Relaxed structures: Ta10Ge7

In Ta10Ge7, one Ge atom in 14 (6-fold site) was replaced by Zn, In or Sn. All runs used one cell of 34 atoms, in which the atoms and the lattice relaxed.

Ta10Ge7 (P-31m), relaxed in PBEsol:
{"group": "P-31m", "cell": {"a": 7.717, "c": 5.361}, "sites": [["Ge", "1a", 0, 0, 0], ["Ge", "6k", 0, 0.3922, 0.2436], ["Ta", "2c", "1/3", "2/3", 0], ["Ta", "2d", "1/3", "2/3", 0.5], ["Ta", "6k", 0, 0.2624, 0.7233]]}

Ta10Ge7 (P-31m), relaxed in r2SCAN+SOC:
{"group": "P-31m", "cell": {"a": 7.749, "c": 5.386}, "sites": [["Ge", "1a", 0, 0, 0], ["Ge", "6k", 0, 0.3923, 0.7555], ["Ta", "2c", "1/3", "2/3", 0], ["Ta", "2d", "1/3", "2/3", 0.5], ["Ta", "6k", 0, 0.2622, 0.2765]]}

Ta10Ge7 (P-31m), relaxed in HSE06:
{"group": "P-31m", "cell": {"a": 7.75, "c": 5.375}, "sites": [["Ge", "1a", 0, 0, 0], ["Ge", "6k", 0, 0.3927, 0.2445], ["Ta", "2c", "1/3", "2/3", 0], ["Ta", "2d", "1/3", "2/3", 0.5], ["Ta", "6k", 0, 0.2619, 0.7241]]}

Ta10Ge7 (P-31m), relaxed in HISS:
{"group": "P-31m", "cell": {"a": 7.721, "c": 5.354}, "sites": [["Ge", "1a", 0, 0, 0], ["Ge", "6k", 0, 0.3929, 0.7552], ["Ta", "2c", "1/3", "2/3", 0], ["Ta", "2d", "1/3", "2/3", 0.5], ["Ta", "6k", 0, 0.2617, 0.2757]]}

Zn substituting for Ge (6-fold site) in Ta10Ge7 (P-31m), 1 in 14, relaxed in r2SCAN:
{"group": "P-31m", "cell": {"a": 7.738, "c": 10.784}, "sites": [["Ge", "1b", 0, 0, 0.5], ["Ge", "6k", 0, 0.3891, 0.8797], ["Ge", "6k", 0, 0.3936, 0.3771], ["Ta", "2c", "1/3", "2/3", 0], ["Ta", "2d", "1/3", "2/3", 0.5], ["Ta", "4h", "1/3", "2/3", 0.2493], ["Ta", "6k", 0, 0.2607, 0.6388], ["Ta", "6k", 0, 0.262, 0.1399], ["Zn", "1a", 0, 0, 0]]}

Zn substituting for Ge (6-fold site) in Ta10Ge7 (P-31m), 1 in 14, relaxed in PBEsol:
{"group": "P-31m", "cell": {"a": 7.701, "c": 10.737}, "sites": [["Ge", "1b", 0, 0, 0.5], ["Ge", "6k", 0, 0.3888, 0.88], ["Ge", "6k", 0, 0.393, 0.3776], ["Ta", "2c", "1/3", "2/3", 0], ["Ta", "2d", "1/3", "2/3", 0.5], ["Ta", "4h", "1/3", "2/3", 0.2493], ["Ta", "6k", 0, 0.2612, 0.6387], ["Ta", "6k", 0, 0.2625, 0.1397], ["Zn", "1a", 0, 0, 0]]}

Zn substituting for Ge (6-fold site) in Ta10Ge7 (P-31m), 1 in 14, relaxed in r2SCAN+SOC:
{"group": "P-31m", "cell": {"a": 7.734, "c": 10.783}, "sites": [["Ge", "1b", 0, 0, 0.5], ["Ge", "6k", 0, 0.3886, 0.8796], ["Ge", "6k", 0, 0.3931, 0.3769], ["Ta", "2c", "1/3", "2/3", 0], ["Ta", "2d", "1/3", "2/3", 0.5], ["Ta", "4h", "1/3", "2/3", 0.2493], ["Ta", "6k", 0, 0.2612, 0.6385], ["Ta", "6k", 0, 0.2626, 0.1392], ["Zn", "1a", 0, 0, 0]]}

Zn substituting for Ge (6-fold site) in Ta10Ge7 (P-31m), 1 in 14, relaxed in HSE06:
{"group": "P-31m", "cell": {"a": 7.734, "c": 10.771}, "sites": [["Ge", "1b", 0, 0, 0.5], ["Ge", "6k", 0, 0.389, 0.8796], ["Ge", "6k", 0, 0.3941, 0.3771], ["Ta", "2c", "1/3", "2/3", 0], ["Ta", "2d", "1/3", "2/3", 0.5], ["Ta", "4h", "1/3", "2/3", 0.2493], ["Ta", "6k", 0, 0.2602, 0.6385], ["Ta", "6k", 0, 0.2623, 0.1403], ["Zn", "1a", 0, 0, 0]]}

Zn substituting for Ge (6-fold site) in Ta10Ge7 (P-31m), 1 in 14, relaxed in HISS:
{"group": "P-31m", "cell": {"a": 7.705, "c": 10.73}, "sites": [["Ge", "1b", 0, 0, 0.5], ["Ge", "6k", 0, 0.3891, 0.8795], ["Ge", "6k", 0, 0.3943, 0.3769], ["Ta", "2c", "1/3", "2/3", 0], ["Ta", "2d", "1/3", "2/3", 0.5], ["Ta", "4h", "1/3", "2/3", 0.2494], ["Ta", "6k", 0, 0.26, 0.6384], ["Ta", "6k", 0, 0.2619, 0.1402], ["Zn", "1a", 0, 0, 0]]}

In substituting for Ge (6-fold site) in Ta10Ge7 (P-31m), 1 in 14, relaxed in r2SCAN:
{"group": "P-31m", "cell": {"a": 7.77, "c": 10.875}, "sites": [["Ge", "1b", 0, 0, 0.5], ["Ge", "6k", 0, 0.3853, 0.879], ["Ge", "6k", 0, 0.3954, 0.3803], ["In", "1a", 0, 0, 0], ["Ta", "2c", "1/3", "2/3", 0], ["Ta", "2d", "1/3", "2/3", 0.5], ["Ta", "4h", "1/3", "2/3", 0.2499], ["Ta", "6k", 0, 0.26, 0.6378], ["Ta", "6k", 0, 0.2724, 0.1484]]}

In substituting for Ge (6-fold site) in Ta10Ge7 (P-31m), 1 in 14, relaxed in PBEsol:
{"group": "P-31m", "cell": {"a": 7.733, "c": 10.822}, "sites": [["Ge", "1b", 0, 0, 0.5], ["Ge", "6k", 0, 0.385, 0.8795], ["Ge", "6k", 0, 0.3945, 0.3808], ["In", "1a", 0, 0, 0], ["Ta", "2c", "1/3", "2/3", 0], ["Ta", "2d", "1/3", "2/3", 0.5], ["Ta", "4h", "1/3", "2/3", 0.2498], ["Ta", "6k", 0, 0.2606, 0.6378], ["Ta", "6k", 0, 0.273, 0.1479]]}

In substituting for Ge (6-fold site) in Ta10Ge7 (P-31m), 1 in 14, relaxed in r2SCAN+SOC:
{"group": "P-31m", "cell": {"a": 7.768, "c": 10.87}, "sites": [["Ge", "1b", 0, 0, 0.5], ["Ge", "6k", 0, 0.3848, 0.8789], ["Ge", "6k", 0, 0.3947, 0.3802], ["In", "1a", 0, 0, 0], ["Ta", "2c", "1/3", "2/3", 0], ["Ta", "2d", "1/3", "2/3", 0.5], ["Ta", "4h", "1/3", "2/3", 0.2499], ["Ta", "6k", 0, 0.2606, 0.6372], ["Ta", "6k", 0, 0.2731, 0.1477]]}

In substituting for Ge (6-fold site) in Ta10Ge7 (P-31m), 1 in 14, relaxed in HSE06:
{"group": "P-31m", "cell": {"a": 7.766, "c": 10.857}, "sites": [["Ge", "1b", 0, 0, 0.5], ["Ge", "6k", 0, 0.3858, 0.8788], ["Ge", "6k", 0, 0.396, 0.3801], ["In", "1a", 0, 0, 0], ["Ta", "2c", "1/3", "2/3", 0], ["Ta", "2d", "1/3", "2/3", 0.5], ["Ta", "4h", "1/3", "2/3", 0.2498], ["Ta", "6k", 0, 0.2592, 0.6377], ["Ta", "6k", 0, 0.2719, 0.1481]]}

In substituting for Ge (6-fold site) in Ta10Ge7 (P-31m), 1 in 14, relaxed in HISS:
{"group": "P-31m", "cell": {"a": 7.736, "c": 10.817}, "sites": [["Ge", "1b", 0, 0, 0.5], ["Ge", "6k", 0, 0.386, 0.8786], ["Ge", "6k", 0, 0.3962, 0.3799], ["In", "1a", 0, 0, 0], ["Ta", "2c", "1/3", "2/3", 0], ["Ta", "2d", "1/3", "2/3", 0.5], ["Ta", "4h", "1/3", "2/3", 0.2499], ["Ta", "6k", 0, 0.2589, 0.6377], ["Ta", "6k", 0, 0.2715, 0.1481]]}

Sn substituting for Ge (6-fold site) in Ta10Ge7 (P-31m), 1 in 14, relaxed in r2SCAN:
{"group": "P-31m", "cell": {"a": 7.774, "c": 10.884}, "sites": [["Ge", "1b", 0, 0, 0.5], ["Ge", "6k", 0, 0.3875, 0.8778], ["Ge", "6k", 0, 0.3949, 0.3809], ["Sn", "1a", 0, 0, 0], ["Ta", "2c", "1/3", "2/3", 0], ["Ta", "2d", "1/3", "2/3", 0.5], ["Ta", "4h", "1/3", "2/3", 0.2504], ["Ta", "6k", 0, 0.2607, 0.6374], ["Ta", "6k", 0, 0.2716, 0.1487]]}

Sn substituting for Ge (6-fold site) in Ta10Ge7 (P-31m), 1 in 14, relaxed in PBEsol:
{"group": "P-31m", "cell": {"a": 7.736, "c": 10.833}, "sites": [["Ge", "1b", 0, 0, 0.5], ["Ge", "6k", 0, 0.387, 0.8784], ["Ge", "6k", 0, 0.3941, 0.3813], ["Sn", "1a", 0, 0, 0], ["Ta", "2c", "1/3", "2/3", 0], ["Ta", "2d", "1/3", "2/3", 0.5], ["Ta", "4h", "1/3", "2/3", 0.2504], ["Ta", "6k", 0, 0.2613, 0.6374], ["Ta", "6k", 0, 0.2721, 0.1485]]}

Sn substituting for Ge (6-fold site) in Ta10Ge7 (P-31m), 1 in 14, relaxed in r2SCAN+SOC:
{"group": "P-31m", "cell": {"a": 7.77, "c": 10.882}, "sites": [["Ge", "1b", 0, 0, 0.5], ["Ge", "6k", 0, 0.3871, 0.8778], ["Ge", "6k", 0, 0.3944, 0.3809], ["Sn", "1a", 0, 0, 0], ["Ta", "2c", "1/3", "2/3", 0], ["Ta", "2d", "1/3", "2/3", 0.5], ["Ta", "4h", "1/3", "2/3", 0.2504], ["Ta", "6k", 0, 0.2612, 0.637], ["Ta", "6k", 0, 0.272, 0.1484]]}

Sn substituting for Ge (6-fold site) in Ta10Ge7 (P-31m), 1 in 14, relaxed in HSE06:
{"group": "P-31m", "cell": {"a": 7.767, "c": 10.868}, "sites": [["Ge", "1b", 0, 0, 0.5], ["Ge", "6k", 0, 0.388, 0.8777], ["Ge", "6k", 0, 0.3955, 0.3807], ["Sn", "1a", 0, 0, 0], ["Ta", "2c", "1/3", "2/3", 0], ["Ta", "2d", "1/3", "2/3", 0.5], ["Ta", "4h", "1/3", "2/3", 0.2504], ["Ta", "6k", 0, 0.2598, 0.6375], ["Ta", "6k", 0, 0.2709, 0.1486]]}

Sn substituting for Ge (6-fold site) in Ta10Ge7 (P-31m), 1 in 14, relaxed in HISS:
{"group": "P-31m", "cell": {"a": 7.738, "c": 10.827}, "sites": [["Ge", "1b", 0, 0, 0.5], ["Ge", "6k", 0, 0.3882, 0.8774], ["Ge", "6k", 0, 0.3958, 0.3805], ["Sn", "1a", 0, 0, 0], ["Ta", "2c", "1/3", "2/3", 0], ["Ta", "2d", "1/3", "2/3", 0.5], ["Ta", "4h", "1/3", "2/3", 0.2504], ["Ta", "6k", 0, 0.2596, 0.6375], ["Ta", "6k", 0, 0.2707, 0.1484]]}
